Relaxed surfaces of Lu2CY (P3m1)

Miller indices refer to the conventional cell with roughly a = 3.5 Å, c = 17.7 Å. A slab's termination, or an adsorbate's site, needn't be the most stable one. Unless it was free, the lattice is the bulk crystal's, which may come from another functional.

A (11-26) slab (32 C, 64 Lu and 32 Y atoms, net moment 2 μB), relaxed in r2SCAN+D4 with the first 60 atoms held:
128
Lattice="12.1803 0 0 0.0653 20.5157 0 0 0 28.7376" pbc="T T F"
Lu 6.096 1.794 11.998
Lu 12.185 1.792 11.997
Lu 4.133 15.533 12.035
Lu 10.225 15.531 12.034
Y 1.004 5.374 12.095
Y 7.098 5.374 12.095
Y 6.101 8.789 12.092
Y 12.197 8.788 12.091
Lu 5.149 12.408 12.212
Lu 11.238 12.405 12.21
Lu 5.147 19.185 12.176
Lu 11.237 19.185 12.175
C 3.119 13.47 12.85
C 9.21 13.469 12.849
C 1.086 20.296 12.842
C 7.176 20.296 12.842
Lu 3.052 0.889 13.508
Lu 9.142 0.888 13.507
Lu 1.09 14.625 13.543
Lu 7.18 14.626 13.544
Y 4.065 4.467 13.603
Y 10.155 4.465 13.602
Y 3.072 7.872 13.594
Y 9.169 7.875 13.596
Lu 2.105 11.499 13.719
Lu 8.194 11.499 13.719
Lu 2.103 18.281 13.685
Lu 8.19 18.281 13.685
C 4.132 19.387 14.349
C 10.222 19.385 14.348
C 0.076 12.562 14.357
C 6.164 12.564 14.358
Lu 0.07 20.497 15.015
Lu 6.161 20.498 15.016
Y 1.004 3.563 15.112
Y 7.098 3.563 15.112
Y 6.101 6.978 15.11
Y 12.197 6.977 15.109
Lu 4.133 13.722 15.053
Lu 10.225 13.72 15.052
Lu 5.149 10.597 15.23
Lu 11.238 10.594 15.228
Lu 5.147 17.374 15.193
Lu 11.237 17.374 15.192
C 3.119 11.659 15.867
C 9.21 11.659 15.867
C 1.086 18.485 15.859
C 7.176 18.485 15.859
Lu 3.117 19.594 16.525
Lu 9.207 19.593 16.524
Y 4.065 2.656 16.62
Y 10.155 2.654 16.619
Y 3.072 6.061 16.612
Y 9.169 6.064 16.613
Lu 1.09 12.814 16.56
Lu 7.18 12.815 16.561
Lu 2.105 9.688 16.736
Lu 8.194 9.688 16.736
Lu 2.103 16.47 16.703
Lu 8.19 16.47 16.702
Lu 2.223 1.585 7.774
Lu 8.319 1.576 7.781
C 4.107 2.295 8.644
C 10.197 2.306 8.65
Lu 5.959 3.526 8.943
Lu 12.049 3.538 8.948
Y 0.892 7.228 9.103
Y 6.977 7.24 9.111
Lu 5.102 0.412 9.226
Lu 11.191 0.428 9.219
Y 6.054 10.641 9.201
Y 12.151 10.632 9.194
Lu 4.991 14.197 9.297
Lu 11.071 14.178 9.3
C 1.046 1.6 9.75
C 7.137 1.596 9.753
C 3.119 15.092 10.069
C 9.21 15.113 10.065
Lu 1.322 16.352 10.526
Lu 7.392 16.368 10.542
Lu 3.062 2.713 10.597
Lu 9.149 2.714 10.604
Y 4.065 6.258 10.567
Y 10.156 6.265 10.562
Y 3.023 9.616 10.588
Y 9.115 9.627 10.577
Lu 2.092 13.22 10.699
Lu 8.179 13.234 10.698
Lu 2.112 20.106 10.686
Lu 8.194 20.104 10.684
C 0.072 14.448 11.245
C 6.165 14.457 11.249
C 10.166 0.589 11.348
C 4.069 0.603 11.356
C 0.076 10.821 17.35
C 6.158 10.83 17.357
C 4.131 17.511 17.476
C 10.217 17.513 17.474
Lu 4.146 11.908 18.046
Lu 6.136 18.763 18.038
Lu 12.225 18.762 18.038
Y 6.156 5.131 18.099
Y 0.054 5.164 18.106
Lu 11.245 8.748 18.137
Lu 10.241 11.91 18.051
Y 1.032 1.797 18.177
Y 7.138 1.76 18.211
Lu 5.149 8.76 18.15
Lu 5.349 15.629 18.247
Lu 11.444 15.618 18.256
C 1.084 16.894 18.658
C 7.172 16.89 18.66
C 3.148 9.899 19.006
C 9.236 9.859 18.996
Lu 2.948 17.814 19.434
Lu 9.027 17.83 19.427
Y 10.127 0.812 19.544
Lu 1.075 11.076 19.491
Lu 7.192 11.064 19.485
Y 4.007 0.842 19.556
Y 3.107 4.242 19.565
Y 9.197 4.237 19.592
Lu 8.049 7.941 19.745
Lu 1.991 7.972 19.777
C 0.121 9.17 20.081
C 6.205 9.186 20.098
Lu 10.417 9.841 20.96
Lu 4.335 9.913 20.964

A (31-40) slab (32 C, 64 Lu and 32 Y atoms, net moment 0.4 μB), relaxed in r2SCAN+D4 with the first 54 atoms held:
128
Lattice="12.6785 0 0 0.0627 17.5908 0 0 0 29.6749" pbc="T T F"
Y 4.885 10.255 12.15
Lu 4.88 4.209 12.155
C 4.945 14.658 12.163
C 12.194 2.917 12.438
Y 12.178 7.329 12.429
Lu 12.26 16.006 12.444
Lu 6.829 1.624 12.721
Lu 6.896 13.417 12.728
Lu 1.467 4.211 13
Y 1.486 10.243 13
C 1.532 14.66 13.008
C 8.78 2.912 13.283
Y 8.779 7.326 13.278
Lu 8.847 16.008 13.289
Lu 3.416 1.623 13.566
Lu 3.481 13.422 13.573
Lu 10.729 4.209 13.845
Y 10.741 10.256 13.842
C 10.798 14.658 13.854
C 5.366 2.919 14.128
Y 5.354 7.331 14.12
Lu 5.432 16.01 14.134
Lu 12.682 1.626 14.412
Lu 0.068 13.419 14.418
Lu 7.318 4.212 14.691
Y 7.344 10.248 14.692
C 7.383 14.661 14.699
C 1.953 2.916 14.974
Y 1.951 7.33 14.969
Lu 2.017 16.011 14.979
Lu 9.268 1.624 15.257
Lu 9.332 13.42 15.263
Lu 3.903 4.213 15.536
Y 3.908 10.259 15.531
C 3.969 14.661 15.544
C 11.217 2.921 15.819
Y 11.202 7.332 15.81
Lu 11.284 16.01 15.824
Lu 5.852 1.627 16.102
Lu 5.919 13.42 16.109
Lu 0.49 4.215 16.381
Y 0.509 10.246 16.38
C 0.555 14.663 16.389
C 7.804 2.915 16.664
Y 7.802 7.329 16.659
Lu 7.87 16.011 16.67
Lu 2.44 1.627 16.947
Lu 2.504 13.426 16.954
Lu 9.752 4.213 17.226
Y 9.764 10.259 17.223
C 9.821 14.662 17.235
C 4.389 2.922 17.509
Y 4.377 7.334 17.501
Lu 4.456 16.013 17.515
Lu 2.023 1.803 7.763
Y 3.857 7.276 8.255
Lu 4.062 15.859 8.388
C 3.785 2.958 8.533
Lu 11.262 1.638 8.569
Lu 5.699 4.111 8.777
Y 6.022 10.119 8.865
C 0.481 2.791 9.145
Y 0.449 7.353 9.081
C 5.835 14.627 9.078
Lu 0.627 16.014 9.156
Lu 7.873 1.59 9.4
Lu 7.716 13.452 9.378
Y 2.504 10.142 9.579
Lu 2.375 4.252 9.711
C 2.522 14.788 9.707
Y 9.622 7.416 9.76
C 9.792 2.722 9.981
Lu 9.955 16.108 10.079
Lu 4.373 1.588 10.224
Lu 4.415 13.349 10.248
Lu 11.678 4.164 10.44
Y 11.672 10.224 10.412
C 11.829 14.796 10.526
C 6.401 2.909 10.643
Y 6.302 7.299 10.748
Lu 6.405 16.017 10.784
Lu 1.052 13.448 11.008
Lu 0.982 1.594 11.071
C 8.427 14.669 11.203
Lu 8.346 4.182 11.269
Y 8.279 10.243 11.355
Y 2.911 7.336 11.548
Lu 3.03 16.022 11.628
C 2.927 2.915 11.677
Lu 10.363 13.427 11.835
Lu 10.259 1.572 11.932
Lu 11.766 13.342 17.733
Lu 11.681 1.65 17.865
Lu 6.335 4.244 18.049
C 6.421 14.664 18.005
Y 6.342 10.196 18.194
Y 0.91 7.349 18.274
Lu 1.008 15.978 18.415
C 0.919 2.952 18.473
Lu 8.309 1.675 18.645
Lu 8.353 13.351 18.579
Y 2.903 10.215 18.837
Lu 2.953 4.265 18.9
C 2.951 14.63 19.022
C 10.203 3.064 19.153
Lu 10.351 15.909 19.185
Y 10.144 7.339 19.266
Lu 4.921 1.592 19.409
Lu 4.977 13.331 19.409
Lu 12.13 4.292 19.706
C 12.224 14.487 19.673
Y 12.248 10.212 19.874
Lu 6.955 15.967 19.928
C 6.839 3.006 19.961
Y 6.665 7.342 20.22
Lu 1.63 1.746 20.345
Lu 1.471 13.37 20.288
C 8.867 14.545 20.504
C 3.535 2.897 20.606
Lu 8.747 4.158 20.562
Y 8.691 10.303 20.703
Y 3.075 7.335 20.828
Lu 3.676 15.856 20.862
Lu 10.782 13.408 21.084
C 5.567 14.672 21.123
Lu 5.313 4.035 21.342
Y 5.234 10.362 21.393
Lu 7.329 13.549 21.89

A (11-24) slab (32 C, 64 Lu and 32 Y atoms, net moment 1.9 μB), relaxed in r2SCAN+D4 with the first 48 atoms held:
128
Lattice="12.1803 0 0 0.0653 18.9466 0 0 0 28.2165" pbc="T T F"
Y 1.004 3.531 11.923
Y 7.098 3.531 11.923
Lu 1.09 12.895 11.879
Lu 7.18 12.896 11.88
C 4.132 17.725 11.916
C 10.222 17.722 11.915
Lu 0.07 18.926 12.397
Lu 6.161 18.928 12.398
Lu 2.105 9.837 12.551
Lu 8.194 9.837 12.551
Y 3.072 6.236 13.005
Y 9.169 6.239 13.006
C 0.076 10.988 13.011
C 6.164 10.99 13.012
Lu 5.147 15.872 13.07
Lu 11.237 15.871 13.07
Lu 4.133 12.243 13.514
Lu 10.225 12.242 13.513
Y 4.065 2.876 13.556
Y 10.155 2.874 13.555
C 1.086 17.074 13.551
C 7.176 17.074 13.551
Lu 3.117 18.275 14.032
Lu 9.207 18.274 14.031
Lu 5.149 9.187 14.186
Lu 11.238 9.184 14.185
Y 6.101 5.595 14.644
Y 12.197 5.593 14.643
C 3.119 10.337 14.646
C 9.21 10.336 14.646
Lu 2.103 15.22 14.705
Lu 8.19 15.219 14.704
Lu 1.09 11.587 15.146
Lu 7.18 11.589 15.147
Y 1.004 2.224 15.19
Y 7.098 2.224 15.19
C 4.132 16.417 15.184
C 10.222 16.415 15.183
Lu 0.07 17.619 15.665
Lu 6.161 17.62 15.665
Lu 2.105 8.529 15.818
Lu 8.194 8.529 15.818
Y 3.072 4.929 16.273
Y 9.169 4.932 16.274
C 0.076 9.681 16.279
C 6.164 9.682 16.279
Lu 5.147 14.565 16.338
Lu 11.237 14.564 16.337
Lu 11.119 11.835 7.792
Lu 5.046 11.934 7.762
Y 6.094 8.325 8.203
Y 12.196 8.312 8.192
Lu 2.231 17.983 8.267
Lu 8.322 18.033 8.259
C 9.266 12.836 8.45
C 3.163 12.864 8.461
Y 0.92 4.912 8.641
Y 6.977 4.93 8.647
Lu 7.451 14.136 8.67
Lu 1.364 14.17 8.727
C 4.119 18.917 8.942
C 10.216 18.939 8.95
Lu 5.908 1.253 9.117
Lu 12.008 1.261 9.132
Lu 2.126 11.085 9.315
Lu 8.21 11.078 9.33
Y 3.071 7.485 9.717
Y 9.152 7.499 9.697
C 0.107 12.359 9.678
C 6.2 12.375 9.687
Lu 5.164 17.162 9.817
Lu 11.252 17.168 9.812
C 1.085 18.473 10.207
C 7.175 18.476 10.213
Y 4.073 4.189 10.283
Y 10.157 4.187 10.254
Lu 4.181 13.57 10.341
Lu 10.273 13.568 10.329
Lu 3.055 0.681 10.828
Lu 9.146 0.686 10.839
Lu 5.139 10.491 10.908
Lu 11.227 10.485 10.912
Y 0.059 6.91 11.304
Y 6.151 6.925 11.318
C 3.119 11.633 11.449
Lu 2.11 16.552 11.407
Lu 8.2 16.555 11.402
C 9.211 11.631 11.453
C 1.069 15.786 16.747
C 7.157 15.782 16.746
Lu 4.181 10.919 16.8
Lu 10.267 10.92 16.796
Y 4.032 1.557 16.903
Y 10.132 1.573 16.901
Lu 3.082 16.965 17.305
Lu 9.177 16.968 17.302
Lu 5.163 7.81 17.386
Lu 11.254 7.814 17.386
Y 0.078 4.268 17.923
Y 6.145 4.272 17.886
Lu 2.084 13.877 17.872
Lu 8.181 13.876 17.871
C 3.15 8.995 18.012
C 9.243 9.001 18.01
Lu 1.116 10.291 18.356
Lu 7.202 10.293 18.354
C 4.099 15.075 18.52
C 10.189 15.075 18.512
Y 0.991 0.946 18.554
Y 7.061 0.946 18.566
Lu 6.141 16.361 18.894
Lu 12.219 16.364 18.901
Lu 1.975 7.265 19.103
Lu 8.079 7.266 19.086
C 0.106 8.51 19.257
C 6.203 8.498 19.251
Y 3.124 3.55 19.532
Y 9.151 3.534 19.528
Lu 5.257 13.351 19.602
Lu 11.348 13.351 19.618
C 1.05 14.552 19.733
C 7.146 14.551 19.733
Y 3.933 0.145 20.033
Y 10.027 0.152 20.038
Lu 4.347 9.443 19.953
Lu 10.423 9.443 19.96
Lu 2.905 15.503 20.468
Lu 8.999 15.517 20.462

A (11-20) slab (24 C, 48 Lu and 24 Y atoms, net moment 1.6 μB), relaxed in r2SCAN+D4:
96
Lattice="12.1803 0 0 0.0653 17.5908 0 0 0 24.0979" pbc="T T F"
Y 0.516 7.404 7.559
Y 6.487 7.373 7.568
Y 2.909 10.171 7.588
Y 8.996 10.197 7.597
Lu 5.131 1.726 7.7
Lu 11.251 1.795 7.653
Lu 8.855 4.127 7.657
Lu 2.81 4.187 7.709
Lu 5.293 13.477 7.664
Lu 11.388 13.466 7.672
Lu 7.659 15.849 7.702
Lu 1.576 15.893 7.728
C 6.992 2.924 7.977
C 0.931 2.977 7.989
C 9.514 14.638 7.992
C 3.42 14.651 7.996
C 3.957 2.924 9.282
C 10.045 2.946 9.263
Y 9.763 7.301 9.344
C 0.377 14.644 9.286
C 6.471 14.637 9.292
Lu 1.932 1.596 9.441
Lu 8.025 1.583 9.439
Lu 5.961 4.286 9.436
Y 3.661 7.328 9.385
Y 5.872 10.24 9.374
Y 11.97 10.207 9.38
Lu 10.548 16.02 9.437
Lu 12.06 4.312 9.453
Lu 2.393 13.318 9.463
Lu 8.482 13.311 9.468
Lu 4.457 16.013 9.455
Lu 4.995 1.632 11.129
Lu 11.092 1.641 11.118
Lu 2.913 4.22 11.136
Lu 8.997 4.215 11.128
Y 0.684 7.343 11.108
Y 6.765 7.353 11.082
Y 2.852 10.214 11.14
Y 8.95 10.19 11.092
Lu 5.416 13.387 11.139
Lu 11.51 13.397 11.128
Lu 1.408 15.983 11.141
Lu 7.5 15.967 11.133
C 0.907 2.933 11.268
C 6.998 2.912 11.262
C 3.418 14.646 11.267
C 9.507 14.648 11.266
C 3.952 2.925 12.812
C 10.043 2.927 12.808
C 0.371 14.659 12.818
C 6.463 14.655 12.818
Lu 5.957 4.221 12.932
Lu 12.046 4.227 12.938
Y 9.816 7.315 12.947
Lu 10.543 15.989 12.932
Lu 1.949 1.64 12.954
Lu 8.051 1.641 12.952
Y 3.725 7.334 12.969
Y 5.915 10.227 12.991
Y 11.999 10.238 12.99
Lu 2.369 13.396 12.966
Lu 8.466 13.39 12.957
Lu 4.452 15.974 12.95
Lu 4.978 1.599 14.637
Lu 11.077 1.602 14.643
Lu 2.918 4.301 14.621
Lu 9.009 4.304 14.614
Lu 5.436 13.319 14.636
Lu 11.526 13.335 14.625
Lu 1.415 16.036 14.647
Lu 7.504 16.021 14.637
Y 0.61 7.339 14.718
Y 6.709 7.317 14.675
Y 2.869 10.211 14.734
Y 8.951 10.211 14.669
C 0.912 2.946 14.802
C 7.004 2.94 14.798
C 3.43 14.653 14.795
C 9.52 14.666 14.797
C 3.963 2.966 16.09
C 10.051 2.975 16.088
C 0.385 14.658 16.096
C 6.481 14.653 16.094
Lu 2.1 1.772 16.407
Lu 8.19 1.789 16.409
Lu 5.838 4.167 16.385
Lu 11.924 4.175 16.387
Lu 2.261 13.495 16.424
Lu 8.359 13.472 16.4
Lu 4.621 15.883 16.373
Lu 10.724 15.904 16.354
Y 3.536 7.336 16.521
Y 9.572 7.366 16.513
Y 5.978 10.168 16.491
Y 12.01 10.215 16.486

A (1 0 -1 12) slab (16 C, 32 Lu and 16 Y atoms, net moment 3.7 μB), relaxed in r2SCAN+D4 with the first 26 atoms held:
64
Lattice="3.5192 0 0 0 40.6135 0 0 0 25.2741" pbc="T T F"
C 0 6.054 10.745
Y 1.76 36.536 10.715
Lu 1.76 16.233 10.842
Lu 0 8.441 11.029
Lu 0 21.929 10.98
C 0 17.732 11.619
Y 1.76 27.914 11.622
Lu 1.76 0.918 11.775
Y 0 33.779 12.042
C 1.76 3.308 12.06
Lu 0 13.488 12.162
Lu 1.76 5.698 12.348
Lu 1.76 19.184 12.294
C 1.76 14.987 12.938
Y 0 25.181 12.926
Lu 0 38.789 13.095
C 0 0.566 13.385
Y 1.76 31.044 13.354
Lu 1.76 10.744 13.482
Lu 0 16.44 13.618
Lu 0 2.954 13.666
C 0 12.242 14.259
Y 1.76 22.432 14.26
Lu 1.76 36.041 14.412
Y 0 28.29 14.681
C 1.76 38.432 14.698
Y 0 36.339 7.798
Lu 0 9.434 7.965
Y 1.76 1.619 8.165
Lu 1.76 21.719 8.241
Lu 0 13.726 8.45
Lu 0 27.694 8.624
C 0 11.57 8.705
Y 1.76 33.521 8.889
C 0 23.102 9.004
Lu 1.76 6.385 9.172
C 1.76 8.762 9.36
Y 0 39.465 9.404
Lu 0 18.951 9.538
Lu 1.76 24.581 9.563
C 1.76 26.833 9.556
Lu 1.76 11.219 9.993
C 1.76 20.412 10.199
Y 0 30.791 10.415
Lu 0 3.649 10.484
Lu 0 7.985 14.732
Lu 1.76 13.711 14.915
Lu 1.76 0.215 14.963
Lu 0 33.263 15.44
Y 0 19.605 15.492
C 1.76 9.528 15.596
Y 1.76 25.473 16.018
Lu 1.76 5.261 16.148
C 0 35.726 16.104
Lu 0 10.938 16.224
Lu 0 38.088 16.274
C 0 6.818 16.741
Y 1.76 16.888 16.745
C 1.76 32.888 16.731
Lu 1.76 30.708 16.888
Lu 0 2.293 17.073
Y 0 22.702 17.182
Lu 1.76 8.137 17.473
Lu 1.76 35.024 17.484

A (11-22) slab (24 C, 48 Lu and 24 Y atoms, net moment 1.1 μB), relaxed in r2SCAN+D4 with the first 36 atoms held:
96
Lattice="12.1803 0 0 0.0653 17.9393 0 0 0 25.6184" pbc="T T F"
Lu 2.037 0.897 11.101
Lu 8.125 0.896 11.101
Y 3.072 9.693 11.066
Y 9.169 9.696 11.067
C 4.067 2.161 11.354
C 10.156 2.159 11.353
Lu 6.096 3.432 11.608
Lu 12.185 3.43 11.608
Lu 5.149 12.81 11.69
Lu 11.238 12.806 11.689
C 3.119 14.024 11.933
C 9.21 14.023 11.933
Y 4.065 6.489 12.22
Y 10.155 6.487 12.219
Lu 1.09 15.345 12.197
Lu 7.18 15.346 12.197
Lu 5.081 0.55 12.826
Lu 11.172 0.549 12.826
Y 6.101 9.36 12.794
Y 12.197 9.359 12.794
C 1.021 1.82 13.08
C 7.111 1.82 13.08
Lu 3.052 3.088 13.334
Lu 9.142 3.087 13.333
Lu 2.105 12.46 13.414
Lu 8.194 12.46 13.414
C 0.076 13.676 13.658
C 6.164 13.678 13.658
Y 1.004 6.146 13.945
Y 7.098 6.146 13.945
Lu 4.133 15.002 13.923
Lu 10.225 15 13.922
Y 3.072 9.002 14.517
Y 9.169 9.006 14.518
Lu 2.037 0.206 14.552
Lu 8.125 0.206 14.552
Lu 2.187 1.793 7.727
Lu 8.278 1.804 7.723
C 4.086 2.854 8.219
C 10.18 2.856 8.222
Lu 5.961 4.109 8.215
Lu 12.05 4.112 8.218
Lu 11.146 13.604 8.336
Lu 5.036 13.53 8.37
Y 3.698 7.224 8.717
Y 9.78 7.226 8.717
C 3.168 14.647 8.798
C 9.258 14.682 8.804
Lu 1.357 15.987 8.804
Lu 7.456 16.024 8.87
Y 0.044 9.986 9.26
Y 6.136 9.984 9.277
Lu 5.098 1.24 9.386
Lu 11.19 1.238 9.388
C 1.026 2.584 9.546
C 7.115 2.581 9.547
Lu 3.058 3.87 9.955
Lu 9.146 3.868 9.957
Lu 2.101 13.09 9.982
Lu 8.201 13.103 9.97
C 0.107 14.422 10.141
C 6.194 14.435 10.122
Y 0.856 6.844 10.488
Y 6.953 6.842 10.499
Lu 4.174 15.72 10.514
Lu 10.285 15.724 10.532
C 4.059 1.489 14.903
C 10.146 1.465 14.912
Lu 6.086 2.824 15.033
Lu 12.177 2.824 15.033
Lu 5.156 12.04 15.086
Lu 11.246 12.044 15.087
C 3.14 13.318 15.488
C 9.226 13.338 15.503
Lu 1.096 14.66 15.588
Lu 7.182 14.656 15.59
Y 3.925 5.788 15.658
Y 10.02 5.79 15.668
Y 0.05 8.576 16.224
Y 6.142 8.588 16.21
Lu 5.23 0 16.287
C 1.017 1.242 16.265
C 7.117 1.244 16.268
Lu 11.385 17.927 16.281
Lu 2.893 2.384 16.735
Lu 8.984 2.42 16.708
Lu 1.966 11.804 16.843
Lu 8.054 11.805 16.841
C 0.1 13.063 16.802
C 6.186 13.065 16.803
Lu 4.322 14.107 17.32
Lu 10.426 14.116 17.329
Y 0.713 5.458 17.47
Y 6.763 5.477 17.479
Y 3.11 8.11 17.946
Y 9.17 8.115 17.945

A (11-22) slab (24 C, 48 Lu and 24 Y atoms, net moment 2.6 μB), relaxed in r2SCAN+D4 with the first 40 atoms held:
96
Lattice="12.1803 0 0 0.0653 17.9393 0 0 0 25.0781" pbc="T T F"
Y 4.065 6.489 10.527
Y 10.155 6.487 10.526
Lu 1.09 15.345 10.504
Lu 7.18 15.346 10.504
Lu 5.081 0.55 11.133
Lu 11.172 0.549 11.133
Y 6.101 9.36 11.101
Y 12.197 9.359 11.101
C 1.021 1.82 11.387
C 7.111 1.82 11.387
Lu 3.052 3.088 11.641
Lu 9.142 3.087 11.64
Lu 2.105 12.46 11.721
Lu 8.194 12.46 11.721
C 0.076 13.676 11.964
C 6.164 13.678 11.965
Lu 4.133 15.002 12.23
Lu 10.225 15 12.229
Y 1.004 6.146 12.252
Y 7.098 6.146 12.252
Y 3.072 9.002 12.824
Y 9.169 9.006 12.824
Lu 2.037 0.206 12.859
Lu 8.125 0.206 12.858
C 4.067 1.471 13.112
C 10.156 1.468 13.111
Lu 6.096 2.741 13.366
Lu 12.185 2.74 13.365
Lu 5.149 12.119 13.447
Lu 11.238 12.116 13.447
C 3.119 13.334 13.69
C 9.21 13.333 13.69
Y 4.065 5.798 13.977
Y 10.155 5.797 13.977
Lu 1.09 14.654 13.955
Lu 7.18 14.656 13.955
Y 6.101 8.67 14.552
Y 12.197 8.669 14.552
Lu 5.147 17.799 14.584
Lu 11.237 17.798 14.583
Lu 5.252 1.424 7.769
Lu 11.334 1.414 7.774
Y 6.043 10.24 7.796
Y 12.137 10.232 7.803
C 1.047 2.493 8.247
C 7.146 2.5 8.248
Lu 2.927 3.723 8.226
Lu 9.026 3.732 8.241
Lu 1.99 13.145 8.354
Lu 8.081 13.138 8.358
Y 0.843 6.894 8.785
Y 6.925 6.901 8.79
C 0.096 14.266 8.778
C 6.189 14.258 8.778
Lu 4.387 15.639 8.877
Lu 10.468 15.639 8.879
Y 2.997 9.671 9.339
Y 9.088 9.671 9.341
Lu 2.061 0.882 9.426
Lu 8.147 0.88 9.425
C 4.08 2.232 9.582
C 10.17 2.226 9.59
Lu 0.028 3.512 9.989
Lu 6.12 3.515 9.991
Lu 5.136 12.735 10.046
Lu 11.228 12.737 10.043
C 3.125 14.05 10.146
C 9.219 14.057 10.147
C 1.026 1.096 14.932
C 7.116 1.109 14.921
Lu 3.029 2.463 15.031
Lu 9.116 2.467 15.024
Lu 2.132 11.7 15.113
Lu 8.219 11.694 15.108
C 0.105 12.993 15.53
C 6.199 12.979 15.518
Lu 4.15 14.332 15.612
Lu 10.231 14.325 15.61
Y 0.877 5.521 15.819
Y 6.968 5.51 15.809
C 4.079 0.932 16.293
C 10.185 0.947 16.293
Y 3.1 8.229 16.308
Y 9.197 8.23 16.3
Lu 2.285 17.561 16.282
Lu 8.367 17.596 16.305
Lu 12.082 2.092 16.719
Lu 5.994 2.037 16.762
C 3.163 12.716 16.832
C 9.246 12.711 16.833
Lu 5.052 11.527 16.905
Lu 11.136 11.523 16.905
Y 3.793 4.838 17.335
Y 9.875 4.833 17.342
Lu 7.391 13.795 17.336
Lu 1.311 13.787 17.356
